Relaxed point defects in Sb4Te3Se3 (Cm)

Each is one defect in a periodic cell, named by the atoms that it adds and removes. Nearby atoms may have rearranged, and its site needn't be the most stable one. Unless it was free, the lattice is the bulk crystal's, which may come from another functional.

One Se vacancy (Sb20Se14Te15), loosely relaxed in r2SCAN+rVV10:
49
Lattice="-0.86 -8.3177 7.1476 -10.1216 6.2383 0.0154 -9.2615 -6.2383 -7.1322" pbc="T T T"
Se -17.757 -2.144 -5.759
Te -11.423 -6.22 -4.961
Te -11.358 -2.043 -5.017
Sb -15.913 0.154 -4.657
Sb -15.975 -4.148 -4.306
Sb -9.766 -8.352 -3.561
Sb -9.805 -0.028 -3.606
Sb -9.822 -4.184 -3.544
Te -14.416 -2.04 -3.015
Te -14.438 2.061 -2.998
Te -14.438 -6.253 -2.845
Se -8.007 -6.179 -2.135
Se -18.164 -4.13 -2.149
Se -8.038 -2.087 -2.139
Te -11.774 -0.008 -1.372
Te -11.725 -8.304 -1.333
Te -11.77 -4.169 -1.332
Te -11.799 4.149 -1.34
Sb -6.39 -8.332 -0.789
Sb -6.419 -4.187 -0.771
Sb -6.366 -0.086 -0.669
Sb -16.504 -6.402 -0.395
Sb -10.088 -10.367 -0.023
Sb -10 -6.198 0.012
Sb -10.099 -2.063 0.015
Sb -0.06 -0.034 0.027
Sb -10.127 2.076 0.054
Se -4.987 -6.246 0.566
Se -15.151 -4.162 0.641
Se -5.026 2.026 0.594
Se -4.998 -2.074 0.651
Se -8.481 -12.469 1.433
Se -8.444 -8.311 1.39
Se -8.471 -4.163 1.416
Se -8.471 -0.023 1.413
Te -12.203 -6.225 2.164
Te -2.096 -4.178 2.186
Te -12.222 -2.065 2.167
Sb -6.688 -6.224 2.72
Sb -6.735 -10.337 2.809
Sb -6.725 -2.035 2.866
Sb -10.654 -4.128 3.571
Sb -10.592 -0.023 3.611
Te -5.132 -8.321 4.205
Te -5.153 -4.174 4.205
Se -8.813 -6.153 5.039
Se -8.881 -2.073 5.071
Te -2.5 -6.226 5.789
Sb -7.376 -4.322 6.36

One Se vacancy (Sb20Se14Te15, charge +1, atomic moments summing to 0.5 μB), loosely relaxed in r2SCAN+rVV10:
49
Lattice="-0.86 -8.3177 7.1476 -10.1216 6.2383 0.0154 -9.2615 -6.2383 -7.1322" pbc="T T T"
Se -17.792 -2.159 -5.744
Te -11.365 -6.222 -4.971
Te -11.351 -2.076 -4.985
Sb -16.016 -4.161 -4.361
Sb -15.912 0.032 -4.405
Sb -9.934 -8.328 -3.618
Sb -9.809 -0.013 -3.601
Sb -9.721 -4.152 -3.539
Te -14.412 2.056 -2.962
Te -14.432 -6.22 -2.916
Te -14.426 -2.076 -2.943
Se -7.921 -6.197 -2.202
Se -8.019 -2.096 -2.14
Se -18.013 -4.285 -2.035
Te -11.78 -0.015 -1.375
Te -11.772 4.155 -1.354
Te -11.767 -8.305 -1.308
Te -11.749 -4.161 -1.348
Sb -6.343 -8.263 -0.697
Sb -16.574 -6.106 -0.68
Sb -6.4 -4.163 -0.733
Sb -6.362 -0.081 -0.677
Sb -10.112 -10.409 0.04
Sb -10.024 -6.217 0.002
Sb -10.123 -2.077 0
Sb -10.107 6.213 0.008
Sb -10.151 2.081 0.055
Se -4.96 -6.238 0.613
Se -15.135 -4.123 0.623
Se -5.035 2.05 0.579
Se -4.979 -2.061 0.651
Se -8.49 -12.466 1.426
Se -8.459 -8.317 1.419
Se -8.452 -4.17 1.404
Se -8.463 -0.019 1.416
Te -12.2 -6.25 2.144
Te -2.17 -4.184 2.148
Te -12.236 -2.087 2.16
Sb -6.765 -10.372 2.81
Sb -6.694 -6.225 2.764
Sb -6.746 -2.054 2.817
Sb -10.632 -4.127 3.565
Sb -10.646 -0.067 3.573
Te -5.137 -8.34 4.212
Te -5.159 -4.172 4.219
Se -8.94 -2.059 4.988
Se -8.816 -6.133 5.068
Te -2.501 -6.251 5.8
Sb -7.372 -4.309 6.386

One Se vacancy (Sb20Se14Te15, charge -2), loosely relaxed in r2SCAN+rVV10:
49
Lattice="-0.86 -8.3177 7.1476 -10.1216 6.2383 0.0154 -9.2615 -6.2383 -7.1322" pbc="T T T"
Se -17.735 -2.103 -5.762
Te -11.301 -6.353 -4.974
Te -11.438 -2.219 -5.028
Sb -16.001 -4.216 -4.461
Sb -15.87 -0.007 -4.366
Sb -9.553 -8.414 -3.691
Sb -9.748 -4.226 -3.645
Sb -9.823 -0.024 -3.583
Te -14.447 -6.303 -2.958
Te -14.435 -2.171 -2.93
Te -14.515 2.102 -2.861
Se -8.079 -6.282 -2.187
Se -8.124 -2.081 -2.236
Se -18.138 -4.22 -2.132
Te -11.738 -8.401 -1.5
Te -11.817 -4.21 -1.433
Te -11.838 -0.032 -1.371
Te -11.804 4.138 -1.365
Sb -6.51 -8.353 -0.813
Sb -6.451 -4.181 -0.698
Sb -6.417 0.052 -0.664
Sb -16.222 -6.242 -0.6
Sb -10.226 -6.353 -0.142
Sb -10.145 -10.466 -0.023
Sb -10.2 -2.117 -0.019
Sb -10.143 2.037 -0.011
Sb -10.125 6.169 0.033
Se -5.088 -6.243 0.56
Se -15.144 -4.148 0.581
Se -5.094 -2.124 0.573
Se -5.034 1.895 0.619
Sb -14.379 -8.172 0.806
Se -8.491 -12.54 1.378
Se -8.564 -8.41 1.354
Se -8.538 -4.18 1.42
Se -8.551 -0.041 1.362
Te -12.508 -6.369 2.033
Te -2.088 -4.178 2.118
Te -12.258 -2.098 2.148
Sb -6.922 -10.377 2.815
Sb -6.829 -6.196 2.807
Sb -6.833 -2.201 2.792
Sb -10.684 -0.053 3.569
Sb -10.511 -4.081 3.703
Te -5.239 -8.343 4.167
Te -5.366 -4.214 4.227
Se -9.052 -6.319 4.885
Se -9.04 -2.253 4.904
Te -2.571 -6.302 5.741

One Se vacancy (Sb20Se14Te15, charge -4), relaxed in r2SCAN+rVV10:
49
Lattice="-0.86 -8.3177 7.1476 -10.1216 6.2383 0.0154 -9.2615 -6.2383 -7.1322" pbc="T T T"
Se -17.73 -2.111 -5.726
Te -11.318 -6.259 -4.959
Te -11.344 -2.091 -4.964
Sb -15.961 -4.164 -4.36
Sb -15.952 0.052 -4.261
Sb -9.707 -8.33 -3.532
Sb -9.777 -4.202 -3.479
Sb -9.703 -0.073 -3.521
Te -14.399 -6.262 -2.954
Te -14.366 -2.091 -3.011
Te -14.463 2.071 -2.904
Se -8.032 -6.245 -2.122
Se -18.107 -4.164 -2.124
Se -8.026 -2.113 -2.051
Te -11.785 -4.126 -1.399
Te -11.752 4.096 -1.35
Te -11.712 -8.312 -1.314
Te -11.744 -0.083 -1.233
Sb -6.316 -0.103 -0.826
Sb -6.271 -4.241 -0.735
Sb -16.463 -6.175 -0.614
Sb -16.444 -2.26 -0.636
Sb -10.035 -2.147 0.009
Sb -10.107 2.036 0.043
Sb -10.071 -10.461 0.074
Sb -20.169 -8.284 0.068
Sb -9.947 -6.424 0.155
Se -15.103 -4.23 0.567
Se -4.926 -2.145 0.596
Se -4.96 2.087 0.605
Se -15.09 -8.272 0.676
Se -4.909 -6.324 0.673
Se -8.479 -12.498 1.388
Se -8.395 -4.226 1.482
Se -8.475 -0.057 1.457
Sb -8.379 -8.495 1.551
Te -12.177 -6.306 2.223
Te -2.066 -4.174 2.201
Te -12.216 -2.159 2.229
Sb -6.674 -6.378 2.82
Sb -6.728 -2.136 2.794
Sb -10.586 -4.206 3.593
Sb -10.616 -0.085 3.591
Te -5.216 -8.473 4.206
Te -5.078 -4.117 4.288
Se -8.819 -6.277 5.03
Se -8.868 -2.115 4.975
Te -2.53 -6.313 5.779
Sb -7.201 -4.189 6.441

One Se vacancy (Sb20Se14Te15, charge -3, atomic moments summing to 0.5 μB), loosely relaxed in r2SCAN+rVV10:
49
Lattice="-0.86 -8.3177 7.1476 -10.1216 6.2383 0.0154 -9.2615 -6.2383 -7.1322" pbc="T T T"
Se -17.751 -2.106 -5.753
Te -11.298 -6.326 -4.99
Te -11.429 -2.188 -5.025
Sb -15.997 -4.212 -4.461
Sb -15.864 -0.026 -4.416
Sb -9.583 -8.398 -3.665
Sb -9.732 -4.222 -3.642
Sb -9.82 0.024 -3.587
Te -14.434 -6.285 -2.958
Te -14.433 -2.154 -2.953
Te -14.492 2.095 -2.889
Se -8.094 -6.275 -2.167
Se -8.101 -2.092 -2.222
Se -18.156 -4.185 -2.139
Te -11.766 -8.377 -1.468
Te -11.81 -4.198 -1.414
Te -11.832 -0.019 -1.368
Te -11.801 4.132 -1.374
Sb -6.51 -8.369 -0.818
Sb -6.442 -4.182 -0.711
Sb -6.411 0.04 -0.668
Sb -16.264 -6.309 -0.639
Sb -10.231 -6.334 -0.087
Sb -10.151 -10.451 -0.022
Sb -10.189 -2.107 -0.031
Sb -10.134 2.049 0.016
Sb -10.097 6.158 -0.007
Se -5.082 -6.245 0.575
Se -15.161 -4.177 0.582
Se -5.099 -2.124 0.587
Se -5.046 1.91 0.613
Sb -14.557 -8.312 0.694
Se -8.487 -12.518 1.385
Se -8.56 -8.397 1.358
Se -8.522 -4.168 1.42
Se -8.537 -0.033 1.375
Te -12.42 -6.328 2.082
Te -2.085 -4.182 2.135
Te -12.25 -2.117 2.147
Sb -6.905 -10.396 2.794
Sb -6.813 -6.191 2.822
Sb -6.853 -2.203 2.825
Sb -10.583 -4.187 3.617
Sb -10.638 -0.099 3.591
Te -5.223 -8.334 4.174
Te -5.372 -4.208 4.253
Se -9.023 -6.299 4.92
Se -9.033 -2.201 4.908
Te -2.555 -6.304 5.741

One Se vacancy (Sb20Se14Te15, charge +2), loosely relaxed in HSE06:
49
Lattice="-0.86 -8.3177 7.1476 -10.1216 6.2383 0.0154 -9.2615 -6.2383 -7.1322" pbc="T T T"
Se -17.774 -2.171 -5.803
Te -11.329 -6.211 -4.995
Te -11.313 -2.081 -4.977
Sb -15.98 -4.149 -4.375
Sb -16.067 0.052 -4.043
Sb -10.002 -8.343 -3.655
Sb -9.765 -4.155 -3.569
Sb -9.863 -0.039 -3.571
Te -14.437 -6.209 -2.949
Te -14.445 -2.099 -2.897
Te -14.396 2.078 -2.942
Se -7.87 -6.184 -2.219
Se -8.018 -2.075 -2.103
Se -18.013 -4.279 -2.019
Te -11.744 -8.323 -1.354
Te -11.708 -4.162 -1.359
Te -11.739 -0.03 -1.387
Te -11.699 4.157 -1.386
Sb -16.629 -6.072 -0.743
Sb -6.436 -0.109 -0.682
Sb -6.381 -8.309 -0.615
Sb -6.433 -4.144 -0.649
Sb -10.078 -10.42 0.042
Sb -20.156 -8.301 0.009
Sb -10.08 -2.057 -0.013
Sb -10.128 -6.24 0.052
Sb -10.081 2.125 0.066
Se -4.997 -6.248 0.625
Se -15.18 -4.115 0.63
Se -5.072 2.064 0.585
Se -5.025 -2.04 0.656
Se -8.395 -4.202 1.312
Se -8.513 -12.467 1.383
Se -8.441 -8.348 1.383
Se -8.443 -0.036 1.377
Te -12.163 -6.243 2.149
Te -2.155 -4.162 2.098
Te -12.198 -2.076 2.162
Sb -6.732 -10.363 2.824
Sb -6.646 -6.236 2.773
Sb -6.71 -2.042 2.808
Sb -10.651 -4.076 3.601
Sb -10.653 -0.083 3.575
Te -5.14 -8.357 4.194
Te -5.139 -4.193 4.163
Se -8.987 -2.019 4.965
Se -8.788 -6.126 5.057
Te -2.449 -6.262 5.776
Sb -7.382 -4.409 6.357

One Se vacancy (Sb20Se14Te15, charge +1, atomic moments summing to 0.5 μB), relaxed in HSE06:
49
Lattice="-0.86 -8.3177 7.1476 -10.1216 6.2383 0.0154 -9.2615 -6.2383 -7.1322" pbc="T T T"
Se -17.753 -2.164 -5.801
Te -11.324 -6.196 -4.96
Te -11.313 -2.072 -4.975
Sb -15.987 -4.16 -4.35
Sb -15.798 0.015 -4.385
Sb -10.013 -8.334 -3.628
Sb -9.881 -0.016 -3.587
Sb -9.708 -4.172 -3.515
Te -14.44 -6.22 -2.943
Te -14.424 -2.079 -2.94
Te -14.443 2.045 -2.942
Se -8.005 -6.139 -2.113
Se -8.019 -2.109 -2.105
Se -18.013 -4.306 -2.032
Te -11.75 -0.018 -1.363
Te -11.734 -8.308 -1.334
Te -11.687 -4.167 -1.347
Te -11.718 4.17 -1.348
Sb -6.527 -4.226 -0.773
Sb -16.651 -6.094 -0.708
Sb -6.405 -0.121 -0.657
Sb -6.368 -8.29 -0.645
Sb -20.167 -8.313 0.011
Sb -9.998 -6.205 0.022
Sb -10.092 -2.062 0.009
Sb -10.087 -10.408 0.054
Sb -10.098 2.133 0.076
Se -5.025 -6.285 0.596
Se -15.19 -4.099 0.628
Se -5.023 -2.01 0.649
Se -5.087 2.06 0.579
Se -8.476 -12.465 1.387
Se -8.444 -8.344 1.4
Se -8.458 -4.199 1.383
Se -8.439 -0.024 1.396
Te -2.151 -4.162 2.118
Te -12.186 -6.238 2.173
Te -12.209 -2.072 2.17
Sb -6.748 -10.363 2.819
Sb -6.666 -6.228 2.772
Sb -6.682 -2.04 2.785
Sb -10.672 -4.114 3.577
Sb -10.628 -0.095 3.601
Te -5.136 -4.192 4.142
Te -5.159 -8.353 4.211
Se -8.991 -2.007 4.983
Se -8.798 -6.101 5.058
Te -2.458 -6.255 5.789
Sb -7.394 -4.384 6.381

One Se vacancy (Sb20Se14Te15), relaxed in HSE06:
49
Lattice="-0.86 -8.3177 7.1476 -10.1216 6.2383 0.0154 -9.2615 -6.2383 -7.1322" pbc="T T T"
Se -17.748 -2.159 -5.797
Te -11.382 -6.22 -4.953
Te -11.321 -2.035 -4.995
Sb -15.926 0.209 -4.686
Sb -15.918 -4.143 -4.297
Sb -9.786 -8.375 -3.564
Sb -9.845 -0.033 -3.594
Sb -9.868 -4.196 -3.527
Te -14.43 -2.057 -3.007
Te -14.473 2.062 -3.015
Te -14.436 -6.266 -2.868
Se -8.026 -6.154 -2.098
Se -18.195 -4.088 -2.127
Se -8.052 -2.078 -2.108
Te -11.67 -8.308 -1.353
Te -11.721 -0.009 -1.369
Te -11.724 -4.176 -1.325
Te -11.741 4.154 -1.342
Sb -6.447 -8.384 -0.789
Sb -6.495 -4.245 -0.782
Sb -6.419 -0.125 -0.653
Sb -16.575 -6.444 -0.344
Sb -10.057 -10.326 -0.038
Sb -9.961 -6.173 0.023
Sb -10.048 -2.042 0.01
Sb -0.037 -0.032 0.014
Sb -10.079 2.093 0.06
Se -5.043 -6.243 0.56
Se -15.215 -4.162 0.644
Se -5.084 2.037 0.598
Se -5.05 -2.041 0.651
Se -8.466 -12.471 1.426
Se -8.446 -8.331 1.353
Se -8.472 -4.186 1.38
Se -8.466 -0.038 1.381
Te -12.155 -6.203 2.185
Te -2.043 -4.178 2.185
Te -12.175 -2.056 2.181
Sb -6.644 -6.215 2.712
Sb -6.703 -10.307 2.812
Sb -6.674 -2.024 2.856
Sb -10.668 -4.125 3.584
Sb -10.596 -0.052 3.627
Te -5.137 -8.317 4.199
Te -5.154 -4.188 4.175
Se -8.822 -6.136 5.049
Se -8.906 -2.043 5.095
Te -2.444 -6.231 5.774
Sb -7.429 -4.382 6.363

One Se vacancy (Sb20Se14Te15, charge -1, atomic moments summing to 0.5 μB), relaxed in HSE06:
49
Lattice="-0.86 -8.3177 7.1476 -10.1216 6.2383 0.0154 -9.2615 -6.2383 -7.1322" pbc="T T T"
Se -17.78 -2.19 -5.81
Te -11.412 -6.248 -4.99
Te -11.353 -2.065 -5.006
Sb -15.881 0.281 -4.797
Sb -15.932 -4.123 -4.271
Sb -9.759 -8.405 -3.589
Sb -9.985 -4.156 -3.604
Te -14.406 -2.084 -2.999
Te -14.479 2.051 -3.015
Te -14.437 -6.254 -2.874
Se -7.927 -6.196 -2.074
Se -18.178 -4.047 -2.149
Se -8.019 -2.111 -2.112
Te -11.678 -8.317 -1.362
Te -11.737 -0.031 -1.393
Te -11.727 4.119 -1.381
Te -11.773 -4.201 -1.334
Sb -6.463 -8.301 -0.847
Sb -6.486 -4.276 -0.79
Sb -6.435 -0.127 -0.662
Sb -16.488 -6.343 -0.229
Sb -10.117 -10.306 0.011
Sb -10.102 -2.04 0.007
Sb -10.05 2.088 0.049
Sb -10.191 6.16 -0.02
Sb -10.004 -6.174 0.058
Se -5.025 -6.237 0.6
Se -5.077 2.064 0.582
Se -15.183 -4.213 0.696
Se -5.041 -1.987 0.66
Se -8.457 -8.325 1.361
Se -8.471 -4.198 1.38
Se -8.484 -0.062 1.36
Se -8.459 -12.479 1.455
Te -12.147 -6.238 2.177
Te -2.03 -4.165 2.187
Te -12.163 -2.082 2.175
Sb -6.696 -6.222 2.721
Sb -6.733 -10.309 2.861
Sb -6.685 -2.009 2.867
Sb -10.578 -8.214 3.639
Sb -10.535 -4.145 3.631
Sb -10.593 -0.098 3.62
Te -5.149 -8.311 4.196
Te -5.193 -4.182 4.221
Se -8.976 -6.226 4.961
Se -8.999 -2.094 5.011
Te -2.448 -6.244 5.745
Sb -7.231 -4.251 6.499

One Se vacancy (Sb20Se14Te15, charge -2), relaxed in HSE06:
49
Lattice="-0.86 -8.3177 7.1476 -10.1216 6.2383 0.0154 -9.2615 -6.2383 -7.1322" pbc="T T T"
Se -17.829 -2.117 -5.762
Te -11.25 -6.331 -4.969
Te -11.364 -2.243 -5.021
Sb -15.958 -4.244 -4.417
Sb -15.822 0.05 -4.293
Sb -9.545 -8.392 -3.718
Sb -9.673 -4.223 -3.653
Sb -9.83 -0.061 -3.587
Te -14.447 -2.172 -2.962
Te -14.421 -6.276 -2.927
Te -14.516 2.113 -2.831
Se -8.145 -2.004 -2.308
Se -8.107 -6.309 -2.15
Se -18.101 -4.154 -2.112
Te -11.731 -8.408 -1.49
Te -11.78 -4.199 -1.443
Te -11.787 -0.044 -1.392
Te -11.773 4.122 -1.356
Sb -6.597 -8.466 -0.87
Sb -16.131 -6.26 -0.586
Sb -6.422 -4.199 -0.646
Sb -6.436 0.06 -0.623
Sb -10.306 -6.37 -0.178
Sb -10.115 -10.479 -0.001
Sb -10.211 -2.096 -0.032
Sb -10.104 2.055 -0.004
Sb -10.14 6.147 0.027
Se -5.096 -6.11 0.603
Se -15.158 -4.165 0.561
Se -5.145 -2.106 0.588
Se -5.041 1.851 0.659
Sb -14.401 -8.17 0.855
Se -8.544 -8.454 1.333
Se -8.536 -0.032 1.326
Se -8.545 -12.527 1.393
Se -8.482 -4.138 1.459
Te -12.553 -6.424 1.999
Te -2.043 -4.171 2.119
Te -12.235 -2.077 2.11
Sb -6.971 -10.33 2.831
Sb -6.772 -6.163 2.785
Sb -6.895 -2.239 2.774
Sb -10.786 -0.082 3.523
Sb -10.475 -4.167 3.739
Te -5.248 -8.328 4.135
Te -5.363 -4.183 4.193
Se -9.083 -6.309 4.886
Se -9.093 -2.316 4.861
Te -2.55 -6.302 5.719

One Se vacancy (Sb20Se14Te15, charge -3, atomic moments summing to 0.5 μB), relaxed in HSE06:
49
Lattice="-0.86 -8.3177 7.1476 -10.1216 6.2383 0.0154 -9.2615 -6.2383 -7.1322" pbc="T T T"
Se -17.83 -2.111 -5.737
Te -11.251 -6.309 -4.982
Te -11.393 -2.193 -5.031
Sb -15.975 -4.247 -4.438
Sb -15.838 0.006 -4.398
Sb -9.593 -8.377 -3.687
Sb -9.709 -4.188 -3.659
Te -14.457 -2.166 -2.998
Te -14.453 -6.289 -2.921
Te -14.521 2.087 -2.874
Se -8.1 -2.078 -2.255
Se -8.094 -6.289 -2.138
Se -18.121 -4.128 -2.114
Te -11.759 -8.376 -1.442
Te -11.787 -4.198 -1.423
Te -11.778 -0.022 -1.379
Te -11.756 4.125 -1.377
Sb -6.603 -8.445 -0.887
Sb -6.448 -4.232 -0.708
Sb -16.219 -6.292 -0.583
Sb -6.406 -0.008 -0.619
Sb -10.269 -6.337 -0.093
Sb -10.177 -2.109 -0.051
Sb -10.169 -10.444 0.013
Sb -10.142 2.059 0.039
Sb -10.108 6.144 0.008
Se -5.073 -6.138 0.593
Se -15.189 -4.191 0.581
Se -5.148 -2.107 0.589
Se -5.06 1.851 0.643
Sb -14.553 -8.258 0.748
Se -8.546 -8.421 1.342
Se -8.524 -0.045 1.336
Se -8.527 -12.512 1.399
Se -8.5 -4.16 1.431
Te -12.367 -6.324 2.109
Te -2.031 -4.175 2.149
Te -12.208 -2.098 2.118
Sb -6.747 -6.175 2.746
Sb -6.941 -10.374 2.811
Sb -6.881 -2.229 2.813
Sb -10.641 -8.24 3.596
Sb -10.534 -4.222 3.644
Sb -10.671 -0.169 3.579
Te -5.241 -8.334 4.131
Te -5.381 -4.189 4.215
Se -9.086 -6.296 4.864
Se -9.092 -2.22 4.871
Te -2.519 -6.312 5.72

One Se vacancy (Sb20Se14Te15, charge -4), relaxed in HSE06:
49
Lattice="-0.86 -8.3177 7.1476 -10.1216 6.2383 0.0154 -9.2615 -6.2383 -7.1322" pbc="T T T"
Se -17.834 -2.111 -5.697
Te -11.278 -6.285 -4.987
Te -11.383 -2.144 -5.028
Sb -15.847 -0.047 -4.502
Sb -15.988 -4.236 -4.442
Sb -9.649 -8.393 -3.653
Sb -9.749 -4.171 -3.663
Sb -9.729 0.084 -3.522
Te -14.448 -2.162 -3.027
Te -14.468 -6.306 -2.922
Te -14.512 2.086 -2.895
Se -8.128 -2.097 -2.204
Se -8.109 -6.26 -2.125
Se -18.168 -4.112 -2.128
Te -11.776 -8.351 -1.395
Te -11.767 -4.193 -1.403
Te -11.761 -0.015 -1.376
Te -11.747 4.136 -1.368
Sb -6.557 -8.459 -0.846
Sb -6.48 -4.259 -0.765
Sb -16.328 -6.425 -0.644
Sb -6.417 -0.016 -0.622
Sb -10.176 -6.315 -0.09
Sb -10.138 -2.109 -0.059
Sb -10.158 -10.425 0.004
Sb -10.075 6.162 0.014
Sb -10.143 2.079 0.062
Sb -14.784 -8.432 0.567
Se -5.095 -6.186 0.576
Se -15.223 -4.143 0.624
Se -5.159 -2.098 0.6
Se -5.099 1.88 0.627
Se -8.517 -8.398 1.332
Se -8.512 -12.502 1.392
Se -8.504 -4.173 1.413
Se -8.526 -0.042 1.363
Te -2.048 -4.161 2.141
Te -12.188 -2.098 2.149
Te -12.277 -6.277 2.161
Sb -6.838 -10.393 2.762
Sb -6.756 -6.188 2.76
Sb -6.843 -2.211 2.81
Sb -10.601 -4.284 3.58
Sb -10.583 -0.202 3.624
Te -5.236 -8.313 4.169
Te -5.372 -4.198 4.205
Se -9.064 -6.292 4.889
Se -9.035 -2.09 4.943
Te -2.485 -6.298 5.744

Te in place of one Se atom (Sb40Se29Te31), relaxed in r2SCAN+rVV10:
100
Lattice="-1.7231 0 14.2948 10.1247 -10.3969 -0.0171 10.1247 10.3969 -0.0171" pbc="T T T"
Se 5.076 -4.182 0.618
Se 15.204 -2.08 0.606
Te 5.307 -0.006 0.639
Se 15.203 2.072 0.605
Se 5.075 4.177 0.618
Se 11.785 -8.315 1.39
Se 11.777 -4.154 1.384
Se 11.774 0.002 1.383
Se 11.779 4.159 1.386
Se 11.79 8.321 1.389
Te 8.089 -6.231 2.127
Te 8.093 -2.086 2.137
Te 18.216 0.012 2.11
Te 8.103 2.113 2.137
Te 8.09 6.252 2.131
Sb 13.458 -6.228 2.758
Sb 13.464 -2.071 2.757
Sb 3.333 0.008 2.836
Sb 13.465 2.082 2.756
Sb 13.458 6.243 2.761
Sb 9.662 -8.318 3.55
Sb 9.672 -4.168 3.557
Sb 9.662 -0.001 3.556
Sb 9.677 4.17 3.557
Sb 9.664 8.32 3.55
Te 15.025 -4.162 4.192
Te 4.893 -2.093 4.242
Te 15.029 -0.006 4.193
Te 4.895 2.084 4.239
Te 15.028 4.15 4.192
Se 11.37 -6.235 4.98
Se 11.364 -2.073 4.972
Se 1.233 0.007 5.02
Se 11.365 2.082 4.97
Se 11.374 6.25 4.98
Te 7.668 -8.313 5.749
Te 7.669 -4.154 5.742
Te 7.661 0.01 5.739
Te 7.67 4.173 5.745
Te 7.67 8.326 5.748
Sb 12.965 -4.157 6.409
Sb 2.837 -2.083 6.445
Sb 12.966 -0.003 6.406
Sb 2.836 2.082 6.444
Sb 12.968 4.152 6.408
Sb 9.289 -6.239 7.128
Sb 9.287 -2.079 7.124
Sb -0.832 -0.001 7.147
Sb 9.288 2.079 7.123
Sb 9.291 6.238 7.13
Se 4.216 -4.17 7.776
Se 14.342 -2.081 7.755
Se 4.215 -0.002 7.786
Se 14.343 2.072 7.756
Se 4.218 4.162 7.776
Se 10.911 -8.312 8.546
Se 10.909 -4.148 8.525
Se 10.914 0.003 8.519
Se 10.91 4.15 8.525
Se 10.91 8.319 8.548
Te 7.217 -6.229 9.273
Te 7.213 -2.064 9.265
Te 17.345 0.012 9.268
Te 7.211 2.089 9.263
Te 7.218 6.254 9.274
Sb 12.597 -6.214 9.898
Sb 12.601 -2.068 9.899
Sb 2.465 0.007 9.925
Sb 12.601 2.08 9.898
Sb 12.595 6.229 9.9
Sb 8.798 -8.32 10.704
Sb 8.786 -4.158 10.695
Sb 8.799 0.003 10.682
Sb 8.789 4.161 10.697
Sb 8.797 8.321 10.705
Te 14.166 -4.152 11.338
Te 4.036 -2.103 11.342
Te 14.163 -0.007 11.341
Te 4.033 2.092 11.348
Te 14.164 4.144 11.339
Se 10.49 -6.201 12.104
Se 10.495 -2.065 12.114
Se 0.381 0.01 12.144
Se 10.497 2.078 12.113
Se 10.485 6.209 12.102
Te 6.809 -8.315 12.904
Te 6.802 -4.152 12.897
Te 6.815 0.01 12.875
Te 6.806 4.171 12.899
Te 6.81 8.33 12.907
Sb 1.984 2.128 13.546
Sb 12.098 4.14 13.549
Sb 12.098 -4.144 13.55
Sb 1.991 -2.131 13.555
Sb 12.101 -0.004 13.553
Sb 8.435 -6.241 14.273
Sb 8.434 -2.081 14.267
Sb -1.672 0 14.293
Sb 8.44 2.081 14.268
Sb 8.436 6.24 14.274

Te in place of one Se atom (Sb20Se14Te16), relaxed in HSE06:
50
Lattice="-0.8616 -8.3175 7.1474 -10.1247 6.2381 0.0171 -9.2631 -6.2381 -7.1303" pbc="T T T"
Se -17.703 -2.09 -5.749
Te -11.312 -6.234 -4.98
Te -11.343 -2.081 -4.965
Sb -15.982 -4.125 -4.356
Sb -15.971 0.027 -4.284
Sb -9.77 -8.342 -3.57
Sb -9.794 -4.189 -3.579
Sb -9.803 -0.015 -3.563
Te -14.434 -6.229 -2.956
Te -14.446 -2.092 -2.912
Te -14.448 2.095 -2.899
Se -8.066 -6.214 -2.117
Se -18.179 -4.106 -2.104
Se -8.046 -2.046 -2.115
Te -11.722 -8.316 -1.364
Te -11.714 -4.163 -1.357
Te -11.718 0.005 -1.341
Te -11.708 4.167 -1.348
Sb -6.492 -8.371 -0.711
Sb -16.586 -6.244 -0.73
Sb -6.48 -4.204 -0.702
Sb -6.487 -0.066 -0.729
Sb -10.082 -10.385 0.021
Sb -20.172 -8.295 0.029
Sb -10.084 -6.227 0.009
Sb -10.073 -2.07 0.016
Sb -10.076 2.096 0.016
Te -14.924 -8.306 0.635
Se -5.073 -6.215 0.627
Se -15.199 -4.13 0.634
Se -5.075 -2.071 0.619
Se -5.063 2.088 0.619
Se -8.449 -12.501 1.371
Se -8.476 -8.351 1.385
Se -8.47 -4.181 1.388
Se -8.459 -0.03 1.376
Te -12.193 -6.22 2.194
Te -2.056 -4.156 2.161
Te -12.183 -2.079 2.182
Sb -6.726 -10.372 2.787
Sb -6.72 -6.218 2.782
Sb -6.719 -2.058 2.788
Sb -10.644 -4.177 3.587
Sb -10.652 -0.027 3.584
Te -5.171 -8.328 4.177
Te -5.172 -4.179 4.188
Se -8.918 -6.231 5.034
Se -8.889 -2.036 5.036
Te -2.451 -6.243 5.778
Sb -7.309 -4.248 6.419

One interstitial Se atom (Sb20Se16Te15), loosely relaxed in r2SCAN+rVV10:
51
Lattice="-0.8616 -8.3175 7.1474 -10.1247 6.2381 0.0171 -9.2631 -6.2381 -7.1303" pbc="T T T"
Se -17.802 -2.058 -5.787
Te -11.415 -6.185 -4.98
Te -11.282 -2.094 -4.851
Sb -16.095 -4.095 -4.388
Sb -15.992 0.164 -4.231
Sb -9.85 -8.288 -3.62
Sb -9.753 -4.166 -3.532
Sb -9.706 0.022 -3.479
Te -14.497 -6.172 -2.939
Te -14.473 -2.064 -2.863
Te -14.491 2.175 -2.772
Se -7.95 -6.196 -2.155
Se -18.217 -4.071 -2.155
Se -8.068 -2.12 -2.116
Te -11.807 -8.28 -1.363
Te -11.82 0.017 -1.356
Te -11.795 4.194 -1.364
Te -11.823 -4.159 -1.331
Sb -16.623 -6.043 -0.755
Sb -6.425 -8.255 -0.724
Sb -6.447 -4.151 -0.655
Sb -6.471 -0.096 -0.736
Sb -10.178 -14.514 0.012
Sb -10.17 -10.373 0.048
Sb -10.174 -6.224 0.033
Sb -10.212 -2.06 0.032
Sb -10.161 2.122 0.027
Se -5.141 1.958 0.535
Se -14.721 -9.719 0.638
Se -5.004 -6.233 0.63
Se -15.191 -4.058 0.644
Se -5.051 -2.037 0.643
Se -14.877 -7.372 0.959
Se -8.52 -12.446 1.431
Se -8.514 -8.313 1.419
Se -8.532 -4.131 1.438
Se -8.537 0.017 1.414
Te -2.15 -4.121 2.147
Te -12.261 -2.056 2.204
Te -12.138 -6.166 2.273
Sb -6.784 -6.211 2.743
Sb -6.835 -10.329 2.801
Sb -6.829 -2.021 2.794
Sb -10.586 -4.098 3.613
Sb -10.671 0.033 3.6
Te -5.236 -4.158 4.121
Te -5.212 -8.296 4.217
Se -8.989 -6.291 4.956
Se -8.908 -1.972 5.036
Te -2.578 -6.182 5.784
Sb -7.431 -4.289 6.259
